Relaxed structures: Fm-3m Al(111) on P-1 Mg2V2O7(010)

7 cells of Al(111) on 1 of Mg2V2O7(010), with [1-21] along [100]; the film is strained by +4.7% and +0.7% in the plane and −1.9% along its normal. The learned potential PET-MAD placed the film on the substrate, for up to three pairs of terminations. DFT then relaxed up to 6 Å on each side of the interface, with the rest of the substrate held and the rest of the film rigid, and the same atoms of each slab alone.

The interface (Al42Mg16O56V16), relaxed in r2SCAN+rVV10:
130
Lattice="4.923 0 0 2.2306 10.274 0 0 0 48" pbc="T T F"
O 3.651 6.496 7.386
O 5.75 4.541 7.684
O 2.112 9.638 7.838
O 3.275 1.698 8.089
Mg 2.213 3.339 8.426
V 4.575 5.521 8.38
Mg 3.523 8.284 8.422
V 3.832 0.293 8.822
O 3.541 4.525 9.34
O 5.244 6.905 9.3
O 4.722 9.642 9.371
O 1.529 2.942 10.229
O 2.676 8.094 10.209
O 4.856 0.701 10.282
V 6.225 7.221 10.733
V 0.684 1.934 11.276
Mg 2.929 4.213 11.299
O 1.729 5.773 11.345
Mg 3.815 9.348 11.304
O 5.252 8.04 11.867
O 4.227 2.744 11.993
O 1.766 0.925 12.139
O 4.107 5.251 12.612
O 1.684 3.433 12.83
O 2.953 8.487 13.002
Mg 3.009 1.974 13.511
V 5.175 4.233 13.478
Mg 4.419 7.114 13.518
O 4.213 0.418 13.634
V 2.02 9.242 14.216
O 5.868 5.619 14.364
O 4.388 3.264 14.61
O 5.588 8.324 14.727
O 3.351 6.908 15.278
O 2.32 1.694 15.396
O 3.071 9.613 15.641
V 1.996 5.99 15.789
O 2.495 4.54 16.371
V 1.534 0.725 16.527
Mg 3.7 2.984 16.495
Mg 4.521 8.118 16.488
O 5.986 6.745 17.003
O 5.025 1.525 17.176
O 4.846 9.968 17.384
O 4.878 4.024 17.784
O 2.468 2.193 17.992
O 3.737 7.248 18.165
V 1.036 2.994 18.641
Mg 3.793 0.734 18.673
Mg 5.203 5.875 18.68
O 2.305 9.453 18.797
V 2.804 8.002 19.379
O 1.73 4.379 19.527
O 5.173 2.025 19.772
O 6.372 7.085 19.89
O 4.136 5.668 20.441
O 3.104 0.454 20.558
O 3.855 8.374 20.803
V 2.781 4.751 20.952
O 3.28 3.3 21.534
Mg 4.484 1.745 21.657
Mg 5.305 6.878 21.65
V 4.549 9.759 21.69
O 1.848 5.506 22.166
O 0.869 0.237 22.36
O 5.59 8.703 22.573
O 0.756 2.796 22.922
O 3.206 0.915 23.138
O 4.591 6.047 23.381
V 1.765 1.698 23.806
Mg 1.07 4.572 23.784
Mg 6.736 9.752 23.875
O 2.929 8.113 24.179
V 3.632 6.706 24.611
O 2.539 2.93 24.812
O 0.797 0.84 24.933
O 2.405 5.525 25.077
O 4.994 4.317 25.671
O 5.803 9.665 25.819
O 4.644 7.033 26.049
V 3.432 3.785 26.102
Mg 6.098 5.754 26.65
Mg 4.856 0.673 26.667
V 4.956 8.684 26.906
O 3.708 2.298 27.146
O 3.317 9.278 27.173
O 2.692 4.71 27.499
O 6.362 7.367 27.893
Al 2.772 8.404 28.707
Al 3.319 2.3 28.927
Al 3.284 5.122 29.176
Al 5.216 7.003 29.305
Al 5.431 9.874 29.39
Al 0.852 1.037 29.521
Al 5.695 3.817 29.455
Al 1.482 5.425 31.496
Al 6.327 8.298 31.486
Al 4.018 0.997 31.646
Al 3.955 3.894 31.606
Al 3.844 6.801 31.622
Al 3.805 9.714 31.607
Al 1.567 2.465 31.684
Al 2.376 0.98 33.884
Al 4.805 2.447 33.884
Al 2.31 3.915 33.884
Al 4.739 5.383 33.884
Al 2.244 6.85 33.884
Al 4.673 8.318 33.884
Al 2.178 9.786 33.884
Al 0.735 0.98 36.137
Al 3.164 2.447 36.137
Al 5.592 3.915 36.137
Al 3.098 5.383 36.137
Al 5.526 6.85 36.137
Al 3.032 8.318 36.137
Al 5.46 9.786 36.137
Al 3.992 0.997 38.383
Al 1.498 2.465 38.383
Al 3.926 3.932 38.383
Al 1.432 5.4 38.383
Al 3.86 6.868 38.383
Al 6.289 8.335 38.383
Al 3.794 9.803 38.383
Al 2.339 1.009 40.664
Al 4.768 2.477 40.664
Al 2.273 3.945 40.664
Al 4.702 5.412 40.664
Al 2.207 6.88 40.664
Al 4.636 8.348 40.664
Al 2.141 9.815 40.664

The strained slab of Fm-3m Al(111) alone (Al42), relaxed in r2SCAN+rVV10:
42
Lattice="4.923 0 0 2.2306 10.274 0 0 0 25.6" pbc="T T F"
Al 0.766 0.952 7.052
Al 3.195 2.42 7.052
Al 5.623 3.887 7.052
Al 3.128 5.355 7.052
Al 5.557 6.823 7.052
Al 3.062 8.29 7.052
Al 5.491 9.758 7.052
Al 4.035 0.98 9.377
Al 1.54 2.447 9.377
Al 3.969 3.915 9.377
Al 1.474 5.383 9.377
Al 3.903 6.851 9.377
Al 6.331 8.318 9.377
Al 3.837 9.786 9.377
Al 2.378 0.999 11.674
Al 4.806 2.467 11.674
Al 2.312 3.935 11.674
Al 4.74 5.402 11.674
Al 2.246 6.87 11.674
Al 4.675 8.338 11.674
Al 2.18 9.806 11.674
Al 0.737 0.999 13.926
Al 3.166 2.467 13.926
Al 5.594 3.935 13.926
Al 3.099 5.402 13.926
Al 5.528 6.87 13.926
Al 3.034 8.338 13.926
Al 5.462 9.806 13.926
Al 3.994 1.017 16.172
Al 1.499 2.484 16.172
Al 3.928 3.952 16.172
Al 1.433 5.42 16.172
Al 3.862 6.888 16.172
Al 6.29 8.355 16.172
Al 3.796 9.823 16.172
Al 2.341 1.029 18.453
Al 4.769 2.497 18.453
Al 2.275 3.964 18.453
Al 4.703 5.432 18.453
Al 2.209 6.9 18.453
Al 4.637 8.367 18.453
Al 2.143 9.835 18.453
